Relaxed point defects in Ga3Te11Mo4 (P321)

Each is one defect in a periodic cell, named by the atoms that it adds and removes. Nearby atoms may have rearranged, and its site needn't be the most stable one. Unless it was free, the lattice is the bulk crystal's, which may come from another functional.

Mo in place of one Te atom (Ga18Mo25Te65, charge -1, atomic moments summing to 0.8 μB), loosely relaxed in r2SCAN+rVV10:
108
Lattice="10.6064 6.1236 0 0 12.2472 0 0 0 23.3683" pbc="T T T"
Ga 2.374 8.119 1.23
Ga 5.916 10.176 1.235
Ga 2.373 12.218 1.243
Ga 5.905 14.259 1.239
Ga 9.441 16.305 1.231
Ga 2.369 4.034 1.284
Ga 5.904 6.099 1.261
Ga 9.469 8.131 1.285
Ga 9.443 12.219 1.256
Te 4.742 4.047 2.512
Te 1.191 6.088 2.511
Te 8.265 6.082 2.51
Te 4.719 8.152 2.494
Te 1.203 10.165 2.473
Te 8.27 10.175 2.51
Te 4.73 12.206 2.49
Te 8.257 14.274 2.491
Te 1.213 1.985 2.577
Te 7.049 4.091 6.249
Te 0.048 10.291 6.244
Te 10.602 10.3 6.242
Te 3.414 4.037 6.286
Te 5.352 7.149 6.271
Te 1.807 7.201 6.339
Te 8.959 7.22 6.269
Te 3.571 10.23 6.258
Te 7.075 10.25 6.344
Te 5.198 13.264 6.277
Te 8.845 13.311 6.287
Mo 1.145 0.697 6.941
Mo 5.273 5.109 8.048
Mo 8.845 5.12 8.034
Mo 3.433 2.003 8.065
Mo 1.696 5.137 8.109
Mo 3.632 8.202 8.099
Mo 7.113 8.163 8.094
Mo 5.263 11.238 8.112
Mo 8.87 11.308 8.109
Mo 7.036 14.302 8.056
Mo 10.603 14.373 8.089
Mo 10.533 8.49 8.21
Mo 1.895 11.002 8.214
Te 1.679 0.986 9.822
Te 3.502 4.067 9.849
Te 7.052 4.099 9.828
Te 5.352 7.113 9.879
Te 1.796 7.215 9.858
Te 8.849 7.154 9.906
Te 7.091 10.232 9.866
Te 5.244 13.312 9.866
Te 8.813 13.351 9.877
Te 10.552 16.345 9.935
Te 3.658 10.145 10.042
Te 10.589 10.414 10.066
Te 0 2.048 13.405
Te 3.539 2.046 13.404
Te 1.786 5.11 13.414
Te 5.312 5.111 13.411
Te 0.007 8.168 13.41
Te 3.538 8.165 13.416
Te 7.076 8.17 13.408
Te 1.776 11.236 13.406
Te 5.321 11.231 13.412
Te 8.841 11.244 13.417
Te 7.071 14.296 13.411
Te 8.846 17.351 13.415
Mo 1.772 1.034 15.21
Mo 0.01 4.091 15.208
Mo 3.552 4.085 15.216
Mo 7.075 4.087 15.215
Mo 1.769 7.145 15.22
Mo 8.84 7.148 15.213
Mo 5.312 7.154 15.217
Mo 0.017 10.207 15.214
Mo 3.546 10.214 15.208
Mo 7.085 10.207 15.219
Mo 5.306 13.27 15.214
Mo 8.842 13.287 15.219
Te 3.539 2.045 17.017
Te 1.781 5.098 17.008
Te 5.316 5.119 17.012
Te 0.007 8.173 17.024
Te 3.533 8.175 17.008
Te 7.08 8.169 17.023
Te 10.602 8.174 17.004
Te 1.782 11.244 17.004
Te 5.316 11.223 17.007
Te 8.853 11.244 17.008
Te 7.063 14.296 17.012
Te 8.854 17.347 17.006
Te 1.199 2.02 20.929
Te 4.715 4.061 20.942
Te 1.188 6.091 20.938
Te 8.26 6.119 20.94
Te 4.737 8.137 20.926
Te 1.194 10.179 20.922
Te 8.274 10.17 20.941
Te 4.725 12.229 20.922
Te 8.27 14.261 20.924
Ga 2.365 4.051 22.218
Ga 5.905 6.103 22.203
Ga 2.372 8.137 22.177
Ga 9.459 8.141 22.219
Ga 5.911 10.186 22.18
Ga 2.37 12.229 22.185
Ga 9.44 12.226 22.199
Ga 5.906 14.266 22.183
Ga 9.443 16.311 22.176

Te in place of one Ga atom (Ga17Mo24Te67, charge -1), loosely relaxed in r2SCAN+rVV10:
108
Lattice="10.6064 6.1236 0 0 12.2472 0 0 0 23.3683" pbc="T T T"
Te 1.584 11.968 0.485
Ga 2.429 3.975 1.096
Ga 5.933 6.108 1.249
Ga 9.502 8.175 1.23
Ga 5.799 10.296 1.331
Ga 9.406 12.202 1.291
Ga 5.802 14.111 1.288
Ga 2.279 8.14 1.381
Ga 9.575 16.194 1.404
Te 1.361 1.827 2.305
Te 4.737 4.049 2.435
Te 1.204 5.891 2.445
Te 8.323 6.087 2.438
Te 4.717 8.132 2.483
Te 8.252 10.136 2.481
Te 8.145 14.218 2.483
Te 4.733 12.209 2.689
Te 1.016 9.699 3.026
Te 1.753 1.035 6.33
Te 3.503 4.102 6.331
Te 7.056 4.106 6.322
Te 5.295 7.15 6.333
Te 1.754 7.173 6.317
Te 8.825 7.175 6.339
Te 3.518 10.228 6.311
Te 7.038 10.229 6.322
Te 10.591 10.216 6.319
Te 5.293 13.312 6.334
Te 8.833 13.28 6.324
Te 10.552 16.375 6.365
Mo 3.513 2.065 8.134
Mo 1.742 5.132 8.125
Mo 5.281 5.11 8.13
Mo 3.52 8.186 8.12
Mo 7.053 8.192 8.132
Mo 10.594 8.182 8.136
Mo 1.752 11.245 8.129
Mo 8.818 11.24 8.12
Mo 5.278 11.257 8.119
Mo 7.066 14.315 8.13
Mo 10.592 14.309 8.125
Mo 8.794 5.142 8.155
Te 1.755 1.033 9.933
Te 3.506 4.105 9.928
Te 7.042 4.097 9.942
Te 1.754 7.17 9.922
Te 5.285 7.159 9.922
Te 8.818 7.181 9.944
Te 3.522 10.223 9.921
Te 7.044 10.236 9.921
Te 10.587 10.229 9.924
Te 5.291 13.291 9.924
Te 8.829 13.28 9.922
Te 10.584 16.351 9.929
Te 3.531 2.046 13.428
Te 1.765 5.104 13.432
Te 5.295 5.11 13.432
Te 3.518 8.166 13.425
Te 7.054 8.17 13.413
Te 10.591 8.17 13.421
Te 1.76 11.233 13.424
Te 5.299 11.227 13.432
Te 8.833 11.238 13.425
Te 7.057 14.289 13.429
Te 10.598 14.289 13.433
Te 8.831 17.34 13.418
Mo 1.76 1.03 15.22
Mo 3.531 4.083 15.234
Mo 7.063 4.082 15.227
Mo 1.756 7.142 15.235
Mo 8.809 7.134 15.208
Mo 5.29 7.16 15.226
Mo 3.524 10.205 15.223
Mo 7.077 10.201 15.224
Mo 10.597 10.215 15.224
Mo 5.291 13.268 15.233
Mo 8.825 13.277 15.233
Mo 10.603 16.332 15.228
Te 3.523 2.043 17.038
Te 1.761 5.096 17.034
Te 5.3 5.121 17.022
Te 8.832 5.099 17.023
Te 3.515 8.169 17.032
Te 7.061 8.164 17.033
Te 10.566 8.157 16.988
Te 1.764 11.244 17.019
Te 5.304 11.211 17.013
Te 8.835 11.238 17.031
Te 7.05 14.293 17.036
Te 10.594 14.294 17.039
Te 1.053 2.356 20.576
Te 1.174 10.16 20.779
Te 4.835 12.298 20.751
Te 4.78 4.096 20.89
Te 8.326 6.095 21.02
Te 1.16 6.244 20.971
Te 4.702 8.184 21.006
Te 8.177 10.237 20.953
Te 8.264 14.321 21.012
Ga 2.329 12.512 21.489
Ga 2.391 4.148 22.05
Ga 5.929 6.136 22.203
Ga 9.481 8.208 22.159
Ga 9.401 12.251 22.232
Ga 5.877 14.292 22.227
Ga 2.347 8.257 22.295
Ga 5.826 10.268 22.256
Ga 9.551 16.324 22.323

Te in place of one Ga atom (Ga17Mo24Te67, charge -3), loosely relaxed in r2SCAN+rVV10:
108
Lattice="10.6064 6.1236 0 0 12.2472 0 0 0 23.3683" pbc="T T T"
Te 1.69 12.086 0.525
Ga 2.281 3.932 1.312
Ga 5.928 6.118 1.261
Ga 9.674 8.135 1.288
Ga 2.269 8.307 1.304
Ga 5.813 10.351 1.32
Ga 9.397 12.222 1.295
Ga 5.803 14.119 1.335
Ga 9.71 16.29 1.327
Te 4.72 4.065 2.441
Te 1.215 6.087 2.395
Te 8.34 6.086 2.4
Te 4.705 8.176 2.431
Te 8.236 10.14 2.426
Te 8.197 14.295 2.43
Te 4.741 12.226 2.743
Te 1.103 2.251 2.92
Te 1.082 9.841 3.037
Te 3.501 4.092 6.311
Te 7.061 4.1 6.305
Te 5.297 7.142 6.305
Te 1.755 7.17 6.294
Te 8.834 7.169 6.312
Te 3.518 10.221 6.296
Te 7.044 10.224 6.295
Te 10.589 10.215 6.281
Te 1.764 13.263 6.328
Te 5.298 13.302 6.312
Te 8.836 13.268 6.305
Te 10.557 16.36 6.335
Mo 3.522 2.055 8.124
Mo 1.73 5.118 8.106
Mo 5.284 5.109 8.11
Mo 8.809 5.133 8.137
Mo 3.529 8.178 8.102
Mo 7.054 8.186 8.107
Mo 10.598 8.192 8.11
Mo 1.745 11.226 8.123
Mo 8.824 11.224 8.111
Mo 5.284 11.252 8.102
Mo 7.066 14.304 8.113
Mo 10.596 14.306 8.108
Te 1.752 1.029 9.911
Te 3.505 4.101 9.905
Te 7.047 4.093 9.917
Te 1.757 7.162 9.902
Te 5.291 7.154 9.902
Te 8.824 7.178 9.915
Te 3.526 10.215 9.905
Te 7.048 10.224 9.903
Te 10.589 10.219 9.916
Te 5.297 13.281 9.911
Te 8.831 13.271 9.904
Te 10.584 16.339 9.92
Te 3.536 2.043 13.416
Te 1.769 5.098 13.428
Te 5.3 5.104 13.436
Te 3.522 8.161 13.422
Te 7.058 8.163 13.409
Te 10.592 8.166 13.417
Te 1.762 11.231 13.423
Te 5.302 11.222 13.427
Te 8.836 11.232 13.417
Te 7.059 14.285 13.425
Te 10.601 14.284 13.432
Te 8.836 17.335 13.417
Mo 1.768 1.036 15.215
Mo 3.532 4.071 15.233
Mo 1.761 7.136 15.231
Mo 8.813 7.129 15.208
Mo 5.297 7.158 15.226
Mo 3.532 10.198 15.22
Mo 7.081 10.193 15.219
Mo 10.601 10.209 15.22
Mo 5.291 13.264 15.23
Mo 8.824 13.27 15.226
Mo 7.071 16.321 15.229
Mo 10.603 16.324 15.229
Te 3.528 2.038 17.043
Te 1.763 5.091 17.036
Te 5.304 5.112 17.025
Te 3.519 8.164 17.033
Te 7.067 8.16 17.036
Te 10.572 8.155 16.992
Te 1.771 11.247 17.01
Te 5.31 11.205 17.013
Te 8.837 11.232 17.029
Te 7.053 14.284 17.038
Te 10.594 14.283 17.037
Te 8.839 17.34 17.031
Te 1.075 10.035 20.531
Te 1.097 2.265 20.574
Te 4.789 12.278 20.722
Te 4.706 4.077 21.003
Te 8.317 6.111 21.05
Te 4.7 8.182 20.993
Te 8.207 10.197 20.987
Te 8.208 14.29 21.022
Te 1.186 6.142 21.054
Ga 2.243 12.272 21.488
Ga 2.318 3.998 22.231
Ga 5.908 6.138 22.222
Ga 9.565 8.184 22.211
Ga 2.289 8.318 22.215
Ga 5.819 10.287 22.236
Ga 9.392 12.24 22.237
Ga 9.598 16.3 22.245
Ga 5.825 14.235 22.263

Te in place of one Mo atom (Ga18Mo23Te67, charge -2), loosely relaxed in r2SCAN+rVV10:
108
Lattice="10.6064 6.1236 0 0 12.2472 0 0 0 23.3683" pbc="T T T"
Ga 5.873 6.105 1.246
Ga 2.34 8.151 1.232
Ga 5.895 10.201 1.232
Ga 2.33 12.242 1.223
Ga 5.882 14.289 1.245
Ga 9.425 16.311 1.238
Ga 2.355 4.074 1.261
Ga 9.429 8.156 1.254
Ga 9.42 12.241 1.258
Te 1.174 2.036 2.515
Te 4.715 4.07 2.525
Te 1.17 6.111 2.51
Te 8.237 6.099 2.483
Te 4.697 8.168 2.478
Te 1.181 10.195 2.492
Te 8.248 10.196 2.508
Te 4.685 12.23 2.465
Te 8.234 14.288 2.509
Te 5.647 13.118 6.005
Te 1.596 0.934 6.31
Te 0.037 4.056 6.317
Te 3.496 4.236 6.306
Te 8.769 7.122 6.301
Te 1.768 7.238 6.332
Te 5.275 7.183 6.268
Te 3.531 10.279 6.34
Te 8.93 13.219 6.321
Te 10.519 16.331 6.264
Te 6.997 4.048 6.38
Te 7.113 10.152 6.36
Mo 8.83 5.103 8.123
Mo 1.705 5.219 8.12
Mo 5.289 5.258 8.125
Mo 7.012 8.101 8.132
Mo 3.571 8.208 8.12
Mo 10.443 8.15 8.125
Mo 1.636 11.109 8.116
Mo 8.911 11.196 8.124
Mo 5.38 11.268 8.108
Te 3.901 13.976 8.083
Mo 7.148 14.168 8.114
Mo 10.58 14.364 8.127
Te 1.621 0.953 9.905
Te 6.997 4.042 9.856
Te 0.038 4.058 9.922
Te 3.507 4.213 9.92
Te 1.764 7.226 9.916
Te 7.11 10.165 9.891
Te 3.533 10.284 9.881
Te 8.913 13.23 9.929
Te 8.77 7.114 9.959
Te 5.266 7.19 9.987
Te 10.536 16.335 9.982
Te 5.606 13.118 10.193
Te 1.775 5.098 13.402
Te 5.311 5.104 13.406
Te 0.005 8.162 13.415
Te 3.532 8.165 13.409
Te 7.075 8.162 13.415
Te 10.603 8.162 13.405
Te 1.775 11.228 13.41
Te 5.309 11.212 13.418
Te 8.842 11.229 13.405
Te 3.538 14.286 13.401
Te 7.074 14.294 13.419
Te 8.843 17.344 13.412
Mo 1.769 1.028 15.212
Mo 0.006 4.081 15.212
Mo 3.546 4.077 15.21
Mo 7.078 4.086 15.224
Mo 1.77 7.134 15.217
Mo 5.303 7.148 15.216
Mo 8.84 7.134 15.217
Mo 0.011 10.203 15.218
Mo 3.539 10.2 15.222
Mo 7.085 10.2 15.22
Mo 5.303 13.259 15.214
Mo 8.842 13.271 15.218
Te 1.779 5.087 17.006
Te 5.308 5.111 17.009
Te 0.006 8.162 17.02
Te 3.527 8.159 17.014
Te 7.075 8.16 17.021
Te 10.599 8.165 17.007
Te 1.777 11.239 17.009
Te 5.315 11.214 17.012
Te 8.852 11.234 17.011
Te 3.539 14.286 17.016
Te 7.062 14.284 17.011
Te 8.852 17.339 17.015
Te 1.179 2.048 20.915
Te 4.705 4.07 20.916
Te 1.165 6.116 20.926
Te 8.239 6.128 20.927
Te 4.719 8.158 20.92
Te 1.167 10.191 20.905
Te 8.248 10.195 20.922
Te 4.703 12.25 20.913
Te 8.25 14.281 20.918
Ga 2.359 4.081 22.199
Ga 5.882 6.113 22.187
Ga 2.351 8.158 22.173
Ga 9.43 8.162 22.193
Ga 5.891 10.209 22.175
Ga 2.341 12.244 22.166
Ga 9.418 12.245 22.196
Ga 5.889 14.283 22.185
Ga 9.426 16.325 22.179

Te in place of one Mo atom (Ga18Mo23Te67, charge -1, atomic moments summing to 0.9 μB), relaxed in r2SCAN+rVV10:
108
Lattice="10.6064 6.1236 0 0 12.2472 0 0 0 23.3683" pbc="T T T"
Ga 2.355 4.073 1.241
Ga 5.874 6.106 1.23
Ga 2.342 8.151 1.225
Ga 9.427 8.158 1.233
Ga 5.894 10.199 1.221
Ga 2.329 12.24 1.217
Ga 9.42 12.243 1.239
Ga 5.882 14.285 1.228
Ga 9.424 16.315 1.228
Te 1.171 2.037 2.496
Te 4.714 4.068 2.504
Te 1.168 6.108 2.495
Te 8.237 6.106 2.471
Te 4.701 8.165 2.47
Te 1.178 10.194 2.484
Te 8.25 10.197 2.49
Te 4.687 12.229 2.455
Te 8.234 14.287 2.492
Te 5.631 13.125 6.018
Te 3.509 4.264 6.312
Te 8.741 7.115 6.294
Te 5.275 7.182 6.28
Te 1.758 7.268 6.308
Te 7.113 10.168 6.346
Te 3.54 10.272 6.337
Te 1.589 13.161 6.301
Te 8.916 13.211 6.325
Te 10.518 16.332 6.275
Te 0.077 4.034 6.352
Te 7.011 16.291 6.359
Mo 8.814 5.099 8.126
Mo 5.333 5.239 8.129
Mo 1.757 5.288 8.124
Mo 7.009 8.138 8.136
Mo 10.43 8.079 8.127
Mo 3.553 8.203 8.124
Mo 1.656 11.101 8.119
Mo 8.904 11.186 8.125
Mo 5.38 11.262 8.112
Te 3.885 13.995 8.088
Mo 7.139 14.19 8.118
Mo 10.572 14.351 8.131
Te 1.612 0.933 9.921
Te 0.076 4.036 9.892
Te 3.518 4.243 9.925
Te 1.755 7.257 9.948
Te 7.11 10.182 9.911
Te 3.54 10.276 9.893
Te 8.9 13.22 9.931
Te 7.012 16.285 9.885
Te 8.742 7.108 9.97
Te 5.268 7.191 9.983
Te 10.534 16.335 9.978
Te 5.592 13.124 10.191
Te 1.774 5.099 13.412
Te 5.312 5.105 13.417
Te 0.003 8.162 13.427
Te 3.532 8.164 13.422
Te 7.074 8.162 13.426
Te 10.603 8.161 13.414
Te 1.774 11.225 13.419
Te 5.308 11.212 13.43
Te 8.845 11.227 13.417
Te 3.538 14.285 13.41
Te 7.074 14.292 13.432
Te 8.844 17.343 13.423
Mo 1.768 1.025 15.217
Mo 0.006 4.079 15.218
Mo 3.546 4.077 15.215
Mo 7.076 4.085 15.229
Mo 1.768 7.134 15.224
Mo 5.303 7.148 15.224
Mo 8.839 7.135 15.224
Mo 0.011 10.202 15.226
Mo 3.537 10.2 15.228
Mo 7.086 10.2 15.227
Mo 5.301 13.259 15.221
Mo 8.842 13.269 15.227
Te 1.78 5.087 17.011
Te 5.307 5.111 17.016
Te 0.005 8.161 17.03
Te 3.526 8.159 17.02
Te 7.075 8.16 17.029
Te 10.6 8.163 17.013
Te 1.776 11.238 17.017
Te 5.314 11.214 17.018
Te 8.852 11.232 17.018
Te 3.537 14.286 17.023
Te 7.061 14.284 17.018
Te 8.851 17.339 17.022
Te 1.179 2.045 20.908
Te 4.706 4.069 20.908
Te 1.168 6.118 20.916
Te 8.24 6.123 20.92
Te 4.714 8.159 20.913
Te 1.168 10.19 20.9
Te 8.247 10.198 20.913
Te 4.7 12.247 20.91
Te 8.251 14.282 20.91
Ga 2.358 4.081 22.182
Ga 5.881 6.115 22.173
Ga 2.35 8.158 22.168
Ga 9.428 8.161 22.176
Ga 5.891 10.206 22.165
Ga 2.339 12.242 22.161
Ga 9.42 12.246 22.18
Ga 5.889 14.282 22.17
Ga 9.427 16.323 22.171

One interstitial Ga atom (Ga43Mo56Te154, charge +1), relaxed in r2SCAN+rVV10:
253
Lattice="-14.1419 -12.2472 0 -17.6773 6.1236 0 0 0 -23.3683" pbc="T T T"
Ga -15.422 -10.209 -22.222
Ga -18.869 -8.165 -22.17
Ga -11.807 -8.129 -22.216
Ga -29.485 -6.159 -22.217
Ga -22.39 -6.129 -22.167
Ga -15.337 -6.118 -22.168
Ga -8.205 -6.033 -22.221
Ga -25.885 -4.086 -22.218
Ga -18.858 -4.084 -22.165
Ga -11.781 -4.082 -22.167
Ga -22.385 -2.036 -22.166
Ga -15.327 -2.038 -22.16
Ga -8.249 -2.025 -22.17
Ga -18.854 0.003 -22.161
Ga -11.786 -0.014 -22.17
Ga -4.731 -0.004 -22.167
Ga -22.381 2.048 -22.172
Ga -15.319 2.027 -22.162
Ga -8.237 2.035 -22.17
Ga -11.729 3.999 -22.221
Ga -18.859 4.085 -22.168
Te -13.015 -10.201 -21.007
Te -9.399 -8.123 -21.01
Te -27.086 -6.168 -21.007
Te -20.034 -10.202 -20.902
Te -23.553 -8.173 -20.904
Te -16.509 -8.16 -20.911
Te -20.041 -6.126 -20.906
Te -12.974 -6.126 -20.908
Te -23.571 -4.076 -20.905
Te -16.508 -4.074 -20.901
Te -9.427 -4.06 -20.905
Te -20.027 -2.039 -20.905
Te -12.962 -2.046 -20.907
Te -5.893 -2.045 -20.908
Te -23.566 0.008 -20.91
Te -16.505 -0.004 -20.894
Te -9.434 0.006 -20.908
Te -2.375 -0.006 -20.909
Te -12.96 2.037 -20.912
Te -20.034 2.052 -20.904
Te -16.495 4.08 -20.906
Ga -28.283 -4.076 -19.089
Te -15.91 -11.202 -17.015
Te -24.768 -8.175 -17.015
Te -21.222 -8.16 -17.037
Te -17.701 -8.157 -17.023
Te -14.155 -8.156 -17.035
Te -10.62 -8.134 -16.976
Te -30.069 -5.128 -16.977
Te -26.484 -5.104 -16.977
Te -22.965 -5.109 -17.015
Te -19.438 -5.084 -17.027
Te -15.908 -5.111 -17.026
Te -12.375 -5.085 -17.014
Te -8.818 -5.112 -17.015
Te -24.736 -2.031 -17.036
Te -21.221 -2.035 -17.025
Te -17.676 -2.038 -17.039
Te -14.159 -2.043 -17.026
Te -10.604 -2.05 -17.036
Te -7.079 -2.038 -17.028
Te -3.527 -2.034 -17.037
Te -22.963 1.041 -17.023
Te -19.433 1.009 -17.026
Te -15.901 1.029 -17.024
Te -12.366 0.998 -17.023
Te -8.833 1.03 -17.029
Te -5.299 1.014 -17.028
Te -17.691 4.076 -17.015
Te -14.142 4.069 -17.036
Mo -17.685 -10.2 -15.225
Mo -14.149 -10.178 -15.209
Mo -26.534 -7.164 -15.21
Mo -22.992 -7.149 -15.226
Mo -19.458 -7.13 -15.23
Mo -15.917 -7.149 -15.228
Mo -12.408 -7.132 -15.212
Mo -8.809 -7.148 -15.209
Mo -28.282 -4.081 -15.201
Mo -24.72 -4.055 -15.213
Mo -21.206 -4.076 -15.224
Mo -17.669 -4.076 -15.231
Mo -14.146 -4.079 -15.224
Mo -10.592 -4.088 -15.225
Mo -7.06 -4.076 -15.224
Mo -22.98 -1.008 -15.228
Mo -19.442 -1.027 -15.231
Mo -15.915 -1.015 -15.23
Mo -12.376 -1.038 -15.23
Mo -8.841 -1.017 -15.232
Mo -5.301 -1.024 -15.232
Mo -1.766 -1.005 -15.225
Mo -21.193 2.049 -15.229
Mo -17.674 2.037 -15.224
Mo -14.13 2.039 -15.228
Mo -10.604 2.032 -15.225
Mo -7.065 2.046 -15.233
Mo -15.9 5.068 -15.212
Te -15.917 -11.212 -13.419
Te -24.754 -8.177 -13.42
Te -21.218 -8.162 -13.43
Te -17.696 -8.156 -13.427
Te -14.161 -8.151 -13.404
Te -10.614 -8.152 -13.419
Te -30.057 -5.114 -13.42
Te -26.502 -5.1 -13.42
Te -22.966 -5.106 -13.42
Te -19.439 -5.091 -13.426
Te -15.914 -5.105 -13.428
Te -12.375 -5.087 -13.419
Te -8.823 -5.1 -13.418
Te -24.728 -2.029 -13.404
Te -21.213 -2.032 -13.427
Te -17.676 -2.039 -13.428
Te -14.152 -2.039 -13.426
Te -10.602 -2.044 -13.429
Te -7.072 -2.033 -13.429
Te -3.532 -2.034 -13.429
Te -22.964 1.035 -13.427
Te -19.438 1.013 -13.426
Te -15.902 1.021 -13.427
Te -12.369 1.003 -13.427
Te -8.831 1.022 -13.428
Te -5.306 1.017 -13.43
Te -17.689 4.076 -13.419
Te -14.143 4.062 -13.404
Te -17.676 -10.207 -9.929
Te -14.148 -10.208 -9.928
Te -26.51 -7.152 -9.928
Te -19.44 -7.151 -9.928
Te -12.369 -7.151 -9.928
Te -22.976 -7.139 -9.928
Te -15.906 -7.138 -9.927
Te -8.834 -7.139 -9.928
Te -28.282 -4.084 -9.931
Te -24.753 -4.085 -9.928
Te -21.21 -4.083 -9.93
Te -17.683 -4.084 -9.927
Te -14.141 -4.084 -9.93
Te -10.612 -4.084 -9.928
Te -7.068 -4.083 -9.929
Te -22.974 -1.027 -9.927
Te -19.44 -1.015 -9.927
Te -15.904 -1.028 -9.927
Te -12.37 -1.016 -9.927
Te -8.833 -1.028 -9.927
Te -5.299 -1.015 -9.927
Te -1.762 -1.028 -9.928
Te -21.218 2.039 -9.927
Te -17.676 2.039 -9.93
Te -14.147 2.037 -9.927
Te -10.604 2.039 -9.929
Te -7.077 2.039 -9.927
Te -15.905 5.108 -9.928
Mo -15.916 -11.234 -8.129
Mo -24.739 -8.169 -8.129
Mo -21.212 -8.166 -8.131
Mo -17.668 -8.169 -8.128
Mo -14.141 -8.166 -8.131
Mo -10.597 -8.169 -8.129
Mo -30.052 -5.095 -8.129
Mo -26.523 -5.11 -8.129
Mo -22.981 -5.094 -8.128
Mo -19.451 -5.111 -8.128
Mo -15.911 -5.094 -8.128
Mo -12.381 -5.11 -8.128
Mo -8.84 -5.094 -8.129
Mo -24.747 -2.042 -8.131
Mo -21.203 -2.045 -8.128
Mo -17.677 -2.042 -8.13
Mo -14.132 -2.045 -8.128
Mo -10.606 -2.042 -8.131
Mo -7.061 -2.045 -8.128
Mo -3.535 -2.042 -8.131
Mo -22.987 1.013 -8.128
Mo -19.446 1.029 -8.128
Mo -15.916 1.012 -8.128
Mo -12.375 1.028 -8.128
Mo -8.845 1.013 -8.128
Mo -5.305 1.029 -8.128
Mo -17.668 4.078 -8.129
Mo -14.141 4.081 -8.132
Te -17.675 -10.207 -6.32
Te -14.155 -10.207 -6.335
Te -26.507 -7.158 -6.334
Te -19.436 -7.158 -6.333
Te -12.365 -7.158 -6.334
Te -22.972 -7.132 -6.334
Te -15.901 -7.133 -6.334
Te -8.83 -7.133 -6.335
Te -28.282 -4.084 -6.321
Te -24.761 -4.083 -6.334
Te -21.211 -4.083 -6.32
Te -17.69 -4.084 -6.333
Te -14.14 -4.084 -6.32
Te -10.619 -4.084 -6.334
Te -7.069 -4.083 -6.32
Te -22.972 -1.034 -6.334
Te -19.436 -1.009 -6.333
Te -15.901 -1.034 -6.333
Te -12.366 -1.01 -6.333
Te -8.83 -1.034 -6.333
Te -5.294 -1.009 -6.333
Te -1.758 -1.034 -6.334
Te -21.225 2.04 -6.333
Te -17.675 2.04 -6.32
Te -14.155 2.04 -6.334
Te -10.605 2.04 -6.32
Te -7.084 2.04 -6.334
Te -15.901 5.114 -6.334
Te -20.026 -10.206 -2.485
Te -12.969 -10.202 -2.497
Te -23.555 -8.169 -2.502
Te -16.514 -8.155 -2.501
Te -9.429 -8.165 -2.496
Te -27.109 -6.126 -2.495
Te -20.043 -6.116 -2.479
Te -12.977 -6.106 -2.499
Te -23.55 -4.08 -2.5
Te -16.495 -4.077 -2.478
Te -9.433 -4.063 -2.501
Te -12.972 -2.051 -2.478
Te -20.039 -2.045 -2.477
Te -5.899 -2.047 -2.482
Te -23.556 0.007 -2.501
Te -16.506 0.007 -2.48
Te -9.435 0.011 -2.483
Te -2.374 -0.014 -2.504
Te -20.024 2.042 -2.48
Te -12.972 2.023 -2.501
Te -16.508 4.063 -2.501
Ga -15.347 -10.213 -1.277
Ga -11.791 -8.152 -1.269
Ga -29.475 -6.136 -1.27
Ga -8.242 -6.107 -1.276
Ga -25.913 -4.087 -1.271
Ga -11.774 4.058 -1.277
Ga -18.859 -8.165 -1.227
Ga -22.395 -6.124 -1.226
Ga -15.327 -6.123 -1.228
Ga -18.857 -4.084 -1.223
Ga -11.785 -4.087 -1.226
Ga -22.392 -2.04 -1.225
Ga -15.325 -2.037 -1.218
Ga -8.252 -2.035 -1.228
Ga -18.856 -0.001 -1.219
Ga -11.79 -0.006 -1.228
Ga -4.72 -0.003 -1.226
Ga -22.386 2.04 -1.23
Ga -15.322 2.035 -1.221
Ga -8.244 2.041 -1.228
Ga -18.853 4.083 -1.227
